Relaxed structures from a DFT study of Al(Me-amd)I adsorbed on Al/Ir-terminated IrAl(110)

They can include metastable forms and reference structures, such as a clean host or a free molecule. Learned potentials proposed many of the starting structures, and made any amorphous part.

A slab (Al33C4H9IIr32N2), relaxed in rev-vdW-DF2 with the first 32 atoms held:
81
Lattice="10.4141 0 0 -3.4714 9.8185 0 0 0 25" pbc="T T F"
Ir 0.868 1.227 6
Al 3.471 1.227 6
Ir 6.075 1.227 6
Al 8.678 1.227 6
Al 0 3.682 6
Ir 2.603 3.682 6
Al 5.207 3.682 6
Ir 7.81 3.682 6
Ir -0.868 6.136 6
Al 1.736 6.136 6
Ir 4.339 6.136 6
Al 6.943 6.136 6
Al -1.736 8.591 6
Ir 0.868 8.591 6
Al 3.471 8.591 6
Ir 6.075 8.591 6
Al 0 0 8.126
Ir 2.603 0 8.126
Al 5.207 0 8.126
Ir 7.81 0 8.126
Ir -0.868 2.455 8.126
Al 1.736 2.455 8.126
Ir 4.339 2.455 8.126
Al 6.943 2.455 8.126
Al -1.736 4.909 8.126
Ir 0.868 4.909 8.126
Al 3.471 4.909 8.126
Ir 6.075 4.909 8.126
Ir -2.603 7.364 8.126
Al 0 7.364 8.126
Ir 2.603 7.364 8.126
Al 5.207 7.364 8.126
Ir 0.89 1.208 10.219
Ir 6.056 1.244 10.2
Ir 2.625 3.67 10.2
Ir 7.813 3.683 10.199
Ir -0.871 6.138 10.196
Ir 4.339 6.14 10.199
Ir 0.843 8.605 10.219
Ir 6.077 8.589 10.196
Al 3.464 1.216 10.291
Al 8.676 1.226 10.271
Al 0.003 3.681 10.278
Al 5.224 3.707 10.276
Al 1.735 6.134 10.271
Al 6.941 6.135 10.267
Al -1.745 8.578 10.306
Al 3.469 8.595 10.279
Ir 7.818 0.006 12.28
Ir 9.544 2.442 12.28
Ir 4.346 2.461 12.336
Ir 0.872 4.917 12.28
Ir 6.095 4.937 12.29
Ir 7.78 7.321 12.29
Ir 2.592 7.359 12.28
Ir -0.869 9.814 12.382
Al 5.253 0.005 12.462
Al 1.724 2.497 12.453
Al 6.943 2.458 12.493
Al -1.724 4.889 12.542
Al 3.476 4.912 12.491
Al -0.013 7.335 12.484
Al 5.184 7.369 12.542
Al 6.92 9.797 12.485
Al 4.228 2.405 14.719
I 2.724 0.167 15.185
H 1.95 4.742 15.593
H 7.282 1.397 15.723
N 5.624 2.616 16.022
H 7.699 3.102 15.982
N 3.761 3.789 15.967
H 3.266 5.862 15.986
C 2.837 4.873 16.228
C 7.01 2.297 16.292
C 4.989 3.698 16.497
H 6.041 5.517 16.795
H 2.505 4.884 17.281
H 7.18 2.084 17.361
C 5.597 4.713 17.408
H 6.394 4.276 18.021
H 4.839 5.167 18.058

A slab (Al33C4H9IIr32N2), relaxed in rev-vdW-DF2 with the first 32 atoms held:
81
Lattice="10.4141 0 0 -3.4714 9.8185 0 0 0 25" pbc="T T F"
Ir 0.868 1.227 6
Al 3.471 1.227 6
Ir 6.075 1.227 6
Al 8.678 1.227 6
Al 0 3.682 6
Ir 2.603 3.682 6
Al 5.207 3.682 6
Ir 7.81 3.682 6
Ir -0.868 6.136 6
Al 1.736 6.136 6
Ir 4.339 6.136 6
Al 6.943 6.136 6
Al -1.736 8.591 6
Ir 0.868 8.591 6
Al 3.471 8.591 6
Ir 6.075 8.591 6
Al 0 0 8.126
Ir 2.603 0 8.126
Al 5.207 0 8.126
Ir 7.81 0 8.126
Ir -0.868 2.455 8.126
Al 1.736 2.455 8.126
Ir 4.339 2.455 8.126
Al 6.943 2.455 8.126
Al -1.736 4.909 8.126
Ir 0.868 4.909 8.126
Al 3.471 4.909 8.126
Ir 6.075 4.909 8.126
Ir -2.603 7.364 8.126
Al 0 7.364 8.126
Ir 2.603 7.364 8.126
Al 5.207 7.364 8.126
Ir 0.89 1.208 10.219
Ir 6.056 1.244 10.2
Ir 2.626 3.67 10.2
Ir 7.813 3.683 10.199
Ir -0.871 6.137 10.196
Ir 4.339 6.139 10.199
Ir 0.842 8.605 10.219
Ir 6.077 8.588 10.196
Al 3.464 1.216 10.291
Al 8.676 1.226 10.271
Al 0.004 3.681 10.279
Al 5.225 3.706 10.276
Al 1.735 6.134 10.271
Al 6.941 6.135 10.267
Al -1.745 8.578 10.306
Al 3.469 8.594 10.279
Ir 7.817 0.007 12.28
Ir 9.545 2.442 12.28
Ir 4.344 2.461 12.335
Ir 0.872 4.918 12.28
Ir 6.094 4.937 12.291
Ir 7.78 7.321 12.29
Ir 2.592 7.358 12.28
Ir -0.871 9.815 12.382
Al 5.252 0.004 12.457
Al 1.724 2.498 12.459
Al 6.943 2.459 12.491
Al -1.723 4.889 12.542
Al 3.476 4.91 12.492
Al -0.013 7.335 12.485
Al 5.184 7.369 12.542
Al 6.92 9.797 12.484
Al 4.287 2.359 14.72
I 2.719 0.168 15.186
H 7.276 1.107 15.668
H 2.202 4.835 15.665
H 7.837 2.766 15.936
H 3.621 5.86 15.948
N 5.728 2.458 15.988
N 3.947 3.754 15.996
C 7.084 2.021 16.247
C 3.127 4.919 16.251
C 5.183 3.578 16.486
H 6.385 5.307 16.748
H 7.242 1.787 17.314
H 2.848 4.998 17.316
C 5.889 4.547 17.376
H 6.659 4.049 17.977
H 5.183 5.066 18.036

A slab (Al33C4H9IIr32N2), relaxed in rev-vdW-DF2 with the first 32 atoms held:
81
Lattice="10.4141 0 0 -3.4714 9.8185 0 0 0 25" pbc="T T F"
Ir 0.868 1.227 6
Al 3.471 1.227 6
Ir 6.075 1.227 6
Al 8.678 1.227 6
Al 0 3.682 6
Ir 2.603 3.682 6
Al 5.207 3.682 6
Ir 7.81 3.682 6
Ir -0.868 6.136 6
Al 1.736 6.136 6
Ir 4.339 6.136 6
Al 6.943 6.136 6
Al -1.736 8.591 6
Ir 0.868 8.591 6
Al 3.471 8.591 6
Ir 6.075 8.591 6
Al 0 0 8.126
Ir 2.603 0 8.126
Al 5.207 0 8.126
Ir 7.81 0 8.126
Ir -0.868 2.455 8.126
Al 1.736 2.455 8.126
Ir 4.339 2.455 8.126
Al 6.943 2.455 8.126
Al -1.736 4.909 8.126
Ir 0.868 4.909 8.126
Al 3.471 4.909 8.126
Ir 6.075 4.909 8.126
Ir -2.603 7.364 8.126
Al 0 7.364 8.126
Ir 2.603 7.364 8.126
Al 5.207 7.364 8.126
Ir 0.867 1.228 10.193
Ir 6.07 1.227 10.205
Ir 2.593 3.675 10.194
Ir 7.773 3.709 10.21
Ir -0.869 6.141 10.205
Ir 4.339 6.137 10.211
Ir 0.903 8.566 10.221
Ir 6.077 8.604 10.194
Al 3.467 1.214 10.276
Al 8.679 1.252 10.266
Al -0.023 3.673 10.266
Al 5.19 3.663 10.279
Al 1.733 6.127 10.292
Al 6.954 6.159 10.279
Al -1.724 8.6 10.276
Al 3.479 8.597 10.293
Ir 2.599 0.002 12.29
Ir 7.833 0.054 12.274
Ir 4.308 2.429 12.292
Ir 9.532 2.465 12.288
Ir 0.824 4.869 12.274
Ir 6.049 4.927 12.338
Ir -2.589 7.402 12.292
Al 3.435 4.872 12.391
Ir 2.575 7.384 12.356
Al 5.231 7.41 12.393
Al 5.2 0.015 12.506
Al 6.937 2.491 12.525
Al 8.642 4.902 12.525
Al -0.017 7.365 12.507
Al 0.017 0.04 12.554
Al 1.704 2.425 12.553
Al 5.603 5.229 14.653
I 3.28 6.884 15.014
H 4.3 2.316 15.616
H -2.472 7.385 15.651
N 5.469 3.963 16.086
N 6.752 5.747 16.098
C 4.953 2.658 16.432
H 5.754 1.907 16.55
H -1.616 6.115 16.549
C 7.832 6.64 16.452
C 6.449 4.607 16.734
H 4.355 2.682 17.361
H 7.631 7.18 17.394
H 8.017 3.483 17.636
C 7.153 4.094 17.947
H 6.492 3.458 18.548
H 7.53 4.919 18.563

A slab (Al33C4H9IIr32N2), relaxed in rev-vdW-DF2 with the first 32 atoms held:
81
Lattice="10.4141 0 0 -3.4714 9.8185 0 0 0 25" pbc="T T F"
Ir 0.868 1.227 6
Al 3.471 1.227 6
Ir 6.075 1.227 6
Al 8.678 1.227 6
Al 0 3.682 6
Ir 2.603 3.682 6
Al 5.207 3.682 6
Ir 7.81 3.682 6
Ir -0.868 6.136 6
Al 1.736 6.136 6
Ir 4.339 6.136 6
Al 6.943 6.136 6
Al -1.736 8.591 6
Ir 0.868 8.591 6
Al 3.471 8.591 6
Ir 6.075 8.591 6
Al 0 0 8.126
Ir 2.603 0 8.126
Al 5.207 0 8.126
Ir 7.81 0 8.126
Ir -0.868 2.455 8.126
Al 1.736 2.455 8.126
Ir 4.339 2.455 8.126
Al 6.943 2.455 8.126
Al -1.736 4.909 8.126
Ir 0.868 4.909 8.126
Al 3.471 4.909 8.126
Ir 6.075 4.909 8.126
Ir -2.603 7.364 8.126
Al 0 7.364 8.126
Ir 2.603 7.364 8.126
Al 5.207 7.364 8.126
Ir 0.867 1.228 10.193
Ir 6.071 1.227 10.205
Ir 2.593 3.675 10.194
Ir 7.773 3.708 10.209
Ir -0.869 6.141 10.205
Ir 4.339 6.137 10.211
Ir 0.903 8.566 10.222
Ir 6.078 8.604 10.194
Al 3.467 1.213 10.276
Al 8.679 1.252 10.266
Al -0.022 3.673 10.266
Al 5.19 3.663 10.278
Al 1.733 6.127 10.293
Al 6.955 6.159 10.278
Al -1.724 8.6 10.276
Al 3.48 8.597 10.293
Ir 2.6 0.002 12.29
Ir 7.834 0.054 12.274
Ir 4.309 2.428 12.291
Ir 9.533 2.464 12.288
Ir 0.825 4.869 12.274
Ir 6.05 4.928 12.335
Ir -2.589 7.401 12.291
Al 3.437 4.871 12.393
Ir 2.577 7.383 12.358
Al 5.231 7.41 12.391
Al 5.201 0.014 12.507
Al 6.938 2.492 12.524
Al 8.642 4.901 12.523
Al -0.015 7.365 12.507
Al 0.018 0.04 12.554
Al 1.705 2.425 12.554
Al 5.621 5.24 14.653
I 3.291 6.88 15.017
H 4.379 2.302 15.622
H -2.449 7.412 15.6
N 5.543 3.958 16.077
N 6.805 5.758 16.069
H 5.902 1.891 16.436
C 5.08 2.628 16.404
H -1.546 6.13 16.431
C 7.895 6.651 16.391
C 6.549 4.598 16.689
H 4.549 2.601 17.372
H 7.735 7.171 17.352
H 8.178 3.462 17.456
C 7.33 4.055 17.84
H 6.713 3.395 18.462
H 7.739 4.864 18.457

A slab (Al33C4H9IIr32N2), relaxed in rev-vdW-DF2 with the first 32 atoms held:
81
Lattice="10.4141 0 0 -3.4714 9.8185 0 0 0 25" pbc="T T F"
Ir 0.868 1.227 6
Al 3.471 1.227 6
Ir 6.075 1.227 6
Al 8.678 1.227 6
Al 0 3.682 6
Ir 2.603 3.682 6
Al 5.207 3.682 6
Ir 7.81 3.682 6
Ir -0.868 6.136 6
Al 1.736 6.136 6
Ir 4.339 6.136 6
Al 6.943 6.136 6
Al -1.736 8.591 6
Ir 0.868 8.591 6
Al 3.471 8.591 6
Ir 6.075 8.591 6
Al 0 0 8.126
Ir 2.603 0 8.126
Al 5.207 0 8.126
Ir 7.81 0 8.126
Ir -0.868 2.455 8.126
Al 1.736 2.455 8.126
Ir 4.339 2.455 8.126
Al 6.943 2.455 8.126
Al -1.736 4.909 8.126
Ir 0.868 4.909 8.126
Al 3.471 4.909 8.126
Ir 6.075 4.909 8.126
Ir -2.603 7.364 8.126
Al 0 7.364 8.126
Ir 2.603 7.364 8.126
Al 5.207 7.364 8.126
Ir 0.843 1.242 10.219
Ir 6.077 1.225 10.196
Ir 2.585 3.699 10.2
Ir 7.832 3.663 10.219
Ir -0.846 6.125 10.2
Ir 4.342 6.138 10.199
Ir 0.868 8.594 10.199
Ir 6.072 8.592 10.196
Al 3.469 1.231 10.279
Al 8.669 1.214 10.305
Al -0.008 3.671 10.291
Al 5.205 3.681 10.271
Al 6.946 6.136 10.278
Al 1.753 6.161 10.276
Al -1.736 8.589 10.271
Al 3.47 8.589 10.267
Ir 4.346 2.461 12.28
Ir 0.873 4.916 12.335
Ir 6.073 4.896 12.28
Ir -2.6 7.372 12.28
Ir 2.623 7.391 12.29
Ir -0.879 9.813 12.28
Ir 4.309 9.776 12.29
Ir 9.544 2.45 12.382
Al 5.184 0.005 12.542
Al 6.92 2.433 12.484
Al 1.781 2.459 12.46
Al 3.471 4.913 12.492
Al -1.747 4.952 12.455
Al 5.219 7.343 12.542
Al 0.005 7.366 12.49
Al 6.93 9.789 12.484
Al 0.778 4.841 14.72
I -0.753 2.622 15.186
H -1.424 7.233 15.625
H 3.813 3.739 15.696
N 2.192 5.004 16.009
H 4.282 5.427 15.973
N 0.366 6.234 15.977
H -0.066 8.322 15.959
C -0.518 7.352 16.235
C 3.568 4.639 16.275
C 1.598 6.106 16.49
H 2.821 7.817 16.762
H 3.732 4.411 17.342
H -0.825 7.396 17.294
C 2.257 7.102 17.385
H 1.52 7.667 17.967
H 2.97 6.616 18.064

A slab (Al33C4H9IIr32N2), relaxed in rev-vdW-DF2 with the first 32 atoms held:
81
Lattice="10.4141 0 0 -3.4714 9.8185 0 0 0 25" pbc="T T F"
Ir 0.868 1.227 6
Al 3.471 1.227 6
Ir 6.075 1.227 6
Al 8.678 1.227 6
Al 0 3.682 6
Ir 2.603 3.682 6
Al 5.207 3.682 6
Ir 7.81 3.682 6
Ir -0.868 6.136 6
Al 1.736 6.136 6
Ir 4.339 6.136 6
Al 6.943 6.136 6
Al -1.736 8.591 6
Ir 0.868 8.591 6
Al 3.471 8.591 6
Ir 6.075 8.591 6
Al 0 0 8.126
Ir 2.603 0 8.126
Al 5.207 0 8.126
Ir 7.81 0 8.126
Ir -0.868 2.455 8.126
Al 1.736 2.455 8.126
Ir 4.339 2.455 8.126
Al 6.943 2.455 8.126
Al -1.736 4.909 8.126
Ir 0.868 4.909 8.126
Al 3.471 4.909 8.126
Ir 6.075 4.909 8.126
Ir -2.603 7.364 8.126
Al 0 7.364 8.126
Ir 2.603 7.364 8.126
Al 5.207 7.364 8.126
Ir 0.872 1.223 10.204
Ir 6.054 1.243 10.206
Ir 2.624 3.668 10.206
Ir 7.789 3.7 10.226
Ir 4.363 6.122 10.226
Ir -0.889 6.151 10.206
Ir 0.862 8.595 10.204
Ir 6.095 8.577 10.206
Al 3.459 1.21 10.252
Al 8.681 1.221 10.265
Al 0.013 3.681 10.27
Al 5.208 3.684 10.315
Al 1.728 6.138 10.265
Al 6.938 6.131 10.271
Al -1.731 8.599 10.289
Al 3.466 8.604 10.27
Ir 2.618 0.022 12.291
Ir 7.818 0.004 12.274
Ir -0.846 2.442 12.278
Ir 0.868 4.919 12.274
Ir 7.774 7.317 12.324
Ir 2.583 7.381 12.278
Ir 4.325 2.435 12.351
Al 6.987 2.409 12.428
Al -1.661 4.857 12.446
Al 3.412 4.938 12.424
Al 5.132 7.418 12.447
Al 0.001 0.005 12.493
Ir 6.074 4.912 12.462
Al 0.003 7.367 12.492
Al 5.234 0.015 12.554
Al 1.74 2.486 12.554
Al 5.019 3.439 14.402
I 7.054 6.264 14.781
H 7.603 1.677 15.641
H 2.48 5.32 15.604
N 6.007 2.961 15.983
N 4.21 4.224 15.959
C 3.181 5.125 16.427
C 7.194 2.286 16.459
C 5.173 3.697 16.727
H 3.597 6.098 16.747
H 7.98 2.998 16.766
H 6.978 1.611 17.305
H 2.606 4.698 17.267
C 5.295 3.941 18.195
H 5.55 4.998 18.371
H 6.07 3.313 18.648
H 4.335 3.752 18.696
